Relaxed surfaces of CuNi2Al (Fm-3m)

Miller indices refer to the conventional cell with roughly a = 5.7 Å. A slab's termination, or an adsorbate's site, needn't be the most stable one. Unless it was free, the lattice is the bulk crystal's, which may come from another functional.

A (110) slab (4 Al, 4 Cu and 8 Ni atoms), relaxed in r2SCAN:
16
Lattice="3.9934 0 0 0 5.6475 0 0 0 20.13" pbc="T T F"
Cu 0 0 6.961
Al 0 2.824 6.957
Ni 1.997 1.42 7.199
Ni 1.997 4.228 7.199
Ni 0 1.404 8.971
Ni 0 4.243 8.971
Al 1.997 0 9.163
Cu 1.997 2.824 9.151
Cu 0 0 10.979
Al 0 2.824 10.967
Ni 1.997 1.42 11.159
Ni 1.997 4.228 11.159
Ni 0 1.404 12.931
Ni 0 4.244 12.931
Al 1.997 0 13.173
Cu 1.997 2.824 13.169

A (110) slab with CO2H added as an adsorbate (8 Al, 1 C, 8 Cu, 1 H, 16 Ni and 2 O atoms), relaxed in r2SCAN with the first 16 atoms held:
36
Lattice="3.9934 5.6475 0 -3.9934 5.6475 0 0 0 20.13" pbc="T T F"
Cu 0 0 5.711
Al 0 2.824 5.707
Cu 0 5.647 5.711
Al 0 8.471 5.707
Ni -1.997 4.228 5.95
Ni 1.997 4.228 5.95
Ni -1.997 7.067 5.95
Ni 1.997 7.067 5.95
Ni 0 1.404 7.721
Ni 0 4.244 7.721
Ni 0 7.051 7.721
Ni 0 9.891 7.721
Cu -1.997 2.824 7.902
Cu 1.997 2.824 7.902
Al -1.997 5.647 7.913
Al 1.997 5.647 7.913
Al 0.017 2.833 9.714
Cu -3.979 5.644 9.717
Cu 0.024 5.629 9.741
Al 0.02 8.483 9.676
Ni 1.998 4.229 9.894
Ni -1.963 7.035 9.947
Ni 2.021 7.064 9.888
Ni -1.97 4.262 9.962
Ni 0.083 7.125 11.613
Ni 0.057 9.855 11.636
Ni 0.063 1.402 11.657
Ni 0.105 4.27 11.798
Cu -1.904 2.79 11.907
Al 2.092 5.65 11.89
Cu -1.931 8.465 11.906
Al -1.988 5.695 12.082
C -0.509 4.431 13.553
O -1.449 5.252 13.824
H 0.661 3.201 14.309
O -0.018 3.818 14.62

A (110) slab with CO2H added as an adsorbate (8 Al, 1 C, 8 Cu, 1 H, 16 Ni and 2 O atoms), relaxed in r2SCAN with the first 16 atoms held:
36
Lattice="3.9934 5.6475 0 -3.9934 5.6475 0 0 0 20.13" pbc="T T F"
Cu 0 0 5.711
Al 0 2.824 5.707
Cu 0 5.647 5.711
Al 0 8.471 5.707
Ni -1.997 4.228 5.95
Ni 1.997 4.228 5.95
Ni -1.997 7.067 5.95
Ni 1.997 7.067 5.95
Ni 0 1.404 7.721
Ni 0 4.244 7.721
Ni 0 7.051 7.721
Ni 0 9.891 7.721
Cu -1.997 2.824 7.902
Cu 1.997 2.824 7.902
Al -1.997 5.647 7.913
Al 1.997 5.647 7.913
Cu 0 5.613 9.747
Al 0 8.478 9.707
Cu 0 0.046 9.762
Al 0 2.811 9.767
Ni -1.995 4.226 9.878
Ni 1.995 4.226 9.878
Ni -1.983 7.071 9.895
Ni 1.983 7.071 9.895
Ni 0 7.062 11.649
Ni 0 9.895 11.653
Ni 0 1.38 11.839
Ni 0 4.256 11.826
Al -1.992 5.636 11.857
Al 1.992 5.636 11.857
Cu -1.955 8.485 11.889
Cu 1.955 8.485 11.889
C 0 3.433 13.508
O 0 2.182 13.649
H 0 5.05 14.444
O 0 4.107 14.662

A (110) slab with CO2H added as an adsorbate (8 Al, 1 C, 8 Cu, 1 H, 16 Ni and 2 O atoms), relaxed in r2SCAN with the first 16 atoms held:
36
Lattice="3.9934 5.6475 0 -3.9934 5.6475 0 0 0 20.13" pbc="T T F"
Cu 0 0 5.711
Al 0 2.824 5.707
Cu 0 5.647 5.711
Al 0 8.471 5.707
Ni -1.997 4.228 5.95
Ni 1.997 4.228 5.95
Ni -1.997 7.067 5.95
Ni 1.997 7.067 5.95
Ni 0 1.404 7.721
Ni 0 4.244 7.721
Ni 0 7.051 7.721
Ni 0 9.891 7.721
Cu -1.997 2.824 7.902
Cu 1.997 2.824 7.902
Al -1.997 5.647 7.913
Al 1.997 5.647 7.913
Al 0.004 2.857 9.731
Cu -3.992 5.645 9.71
Al 0.008 8.477 9.677
Cu 0.013 5.614 9.753
Ni 1.998 4.224 9.895
Ni -1.985 7.035 9.945
Ni 2.007 7.066 9.866
Ni -1.989 4.265 9.96
Ni 0.037 1.405 11.635
Ni 0.047 7.102 11.615
Ni 0.036 9.866 11.635
Ni 0.064 4.251 11.817
Al 2.064 5.663 11.848
Cu -1.965 2.782 11.866
Cu -1.939 8.463 11.889
Al -1.989 5.679 12.087
O -0.04 4.123 13.776
O -1.768 5.543 13.936
C -0.872 4.787 14.428
H -0.837 4.716 15.522

A (110) slab with CO2H added as an adsorbate (8 Al, 1 C, 8 Cu, 1 H, 16 Ni and 2 O atoms), relaxed in r2SCAN with the first 16 atoms held:
36
Lattice="3.9934 5.6475 0 -3.9934 5.6475 0 0 0 20.13" pbc="T T F"
Cu 0 0 5.711
Al 0 2.824 5.707
Cu 0 5.647 5.711
Al 0 8.471 5.707
Ni -1.997 4.228 5.95
Ni 1.997 4.228 5.95
Ni -1.997 7.067 5.95
Ni 1.997 7.067 5.95
Ni 0 1.404 7.721
Ni 0 4.244 7.721
Ni 0 7.051 7.721
Ni 0 9.891 7.721
Cu -1.997 2.824 7.902
Cu 1.997 2.824 7.902
Al -1.997 5.647 7.913
Al 1.997 5.647 7.913
Cu 0 0 9.709
Al 0 2.78 9.662
Cu 0 5.647 9.723
Al 0 8.515 9.662
Ni -1.99 4.265 9.951
Ni 1.991 4.265 9.951
Ni -1.99 7.03 9.951
Ni 1.991 7.03 9.951
Ni 0 4.108 11.547
Ni 0 7.187 11.547
Ni 0 1.376 11.669
Ni 0 9.92 11.669
Cu -1.996 2.824 11.907
Cu 1.997 2.824 11.908
Al -1.953 5.648 12.091
Al 1.954 5.648 12.092
O -1.135 5.647 13.829
O 1.133 5.648 13.829
C -0.001 5.647 14.378
H -0.001 5.647 15.475

A (110) slab with CO2H added as an adsorbate (8 Al, 1 C, 8 Cu, 1 H, 16 Ni and 2 O atoms), relaxed in r2SCAN with the first 16 atoms held:
36
Lattice="3.9934 5.6475 0 -3.9934 5.6475 0 0 0 20.13" pbc="T T F"
Cu 0 0 5.711
Al 0 2.824 5.707
Cu 0 5.647 5.711
Al 0 8.471 5.707
Ni -1.997 4.228 5.95
Ni 1.997 4.228 5.95
Ni -1.997 7.067 5.95
Ni 1.997 7.067 5.95
Ni 0 1.404 7.721
Ni 0 4.244 7.721
Ni 0 7.051 7.721
Ni 0 9.891 7.721
Cu -1.997 2.824 7.902
Cu 1.997 2.824 7.902
Al -1.997 5.647 7.913
Al 1.997 5.647 7.913
Al -0.002 2.824 9.68
Cu 0.009 5.647 9.71
Cu 3.985 5.647 9.71
Al 0.002 8.471 9.68
Ni 1.997 4.18 9.948
Ni 1.997 7.074 9.883
Ni -1.997 4.26 9.955
Ni -1.997 7.06 10.01
Ni -0.023 1.43 11.619
Ni -0.01 4.235 11.629
Ni 0.023 7.078 11.619
Ni 0.01 9.882 11.629
Al 1.997 5.665 11.87
Cu 1.997 8.468 11.907
Cu 1.997 2.864 12.077
Al -1.997 5.626 12.106
O -1.997 5.908 13.935
O -1.997 8.158 14.045
C -1.997 7.024 14.552
H -1.997 6.952 15.647

A (110) slab (8 Al, 8 Cu and 16 Ni atoms), relaxed in HSE06+D4 with the first 16 atoms held:
32
Lattice="3.9934 5.6475 0 -3.9934 5.6475 0 0 0 20.13" pbc="T T F"
Cu 0 0 5.711
Al 0 2.824 5.707
Cu 0 5.647 5.711
Al 0 8.471 5.707
Ni -1.997 4.228 5.95
Ni 1.997 4.228 5.95
Ni -1.997 7.067 5.95
Ni 1.997 7.067 5.95
Ni 0 1.404 7.721
Ni 0 4.244 7.721
Ni 0 7.051 7.721
Ni 0 9.891 7.721
Cu -1.997 2.824 7.902
Cu 1.997 2.824 7.902
Al -1.997 5.647 7.913
Al 1.997 5.647 7.913
Cu 0 0 9.698
Al 0 2.824 9.698
Cu 0 5.647 9.698
Al 0 8.471 9.698
Ni -1.997 4.211 9.87
Ni 1.997 4.211 9.87
Ni -1.997 7.084 9.87
Ni 1.997 7.084 9.87
Ni 0 1.387 11.643
Ni 0 4.26 11.643
Ni 0 7.035 11.643
Ni 0 9.908 11.643
Al -1.997 5.647 11.815
Al 1.997 5.647 11.815
Cu -1.997 2.824 11.911
Cu 1.997 2.824 11.911

A (110) slab with CO2H added as an adsorbate (8 Al, 1 C, 8 Cu, 1 H, 16 Ni and 2 O atoms), relaxed in HSE06+D4 with the first 16 atoms held:
36
Lattice="3.9934 5.6475 0 -3.9934 5.6475 0 0 0 20.13" pbc="T T F"
Cu 0 0 5.711
Al 0 2.824 5.707
Cu 0 5.647 5.711
Al 0 8.471 5.707
Ni -1.997 4.228 5.95
Ni 1.997 4.228 5.95
Ni -1.997 7.067 5.95
Ni 1.997 7.067 5.95
Ni 0 1.404 7.721
Ni 0 4.244 7.721
Ni 0 7.051 7.721
Ni 0 9.891 7.721
Cu -1.997 2.824 7.902
Cu 1.997 2.824 7.902
Al -1.997 5.647 7.913
Al 1.997 5.647 7.913
Al 0.021 2.828 9.677
Cu -3.973 5.644 9.689
Cu 0.028 5.629 9.705
Al 0.026 8.483 9.663
Ni 2.001 4.211 9.847
Ni -1.964 4.241 9.903
Ni -1.954 7.051 9.905
Ni 2.024 7.084 9.854
Ni 0.071 1.404 11.615
Ni 0.098 7.102 11.581
Ni 0.059 9.87 11.599
Ni 0.126 4.283 11.737
Al 2.107 5.648 11.773
Cu -1.891 2.802 11.893
Al -1.985 5.68 11.945
Cu -1.919 8.469 11.889
C -0.502 4.486 13.47
O -1.465 5.28 13.701
H 0.699 3.329 14.276
O 0.003 3.939 14.554

A (110) slab with CO2H added as an adsorbate (8 Al, 1 C, 8 Cu, 1 H, 16 Ni and 2 O atoms), relaxed in HSE06+D4 with the first 16 atoms held:
36
Lattice="3.9934 5.6475 0 -3.9934 5.6475 0 0 0 20.13" pbc="T T F"
Cu 0 0 5.711
Al 0 2.824 5.707
Cu 0 5.647 5.711
Al 0 8.471 5.707
Ni -1.997 4.228 5.95
Ni 1.997 4.228 5.95
Ni -1.997 7.067 5.95
Ni 1.997 7.067 5.95
Ni 0 1.404 7.721
Ni 0 4.244 7.721
Ni 0 7.051 7.721
Ni 0 9.891 7.721
Cu -1.997 2.824 7.902
Cu 1.997 2.824 7.902
Al -1.997 5.647 7.913
Al 1.997 5.647 7.913
Al 0.024 2.851 9.7
Cu -3.969 5.647 9.685
Cu 0.03 5.612 9.72
Al 0.023 8.479 9.661
Ni 2.024 7.083 9.84
Ni -1.966 4.24 9.902
Ni 2.015 4.209 9.851
Ni -1.957 7.051 9.909
Ni 0.067 1.404 11.598
Ni 0.09 7.092 11.577
Ni 0.065 9.877 11.597
Al 2.105 5.655 11.745
Ni 0.114 4.269 11.773
Cu -1.926 2.794 11.856
Al -1.957 5.662 11.949
Cu -1.903 8.466 11.878
O -0.019 4.175 13.702
O -1.766 5.557 13.806
C -0.877 4.823 14.322
H -0.871 4.756 15.416
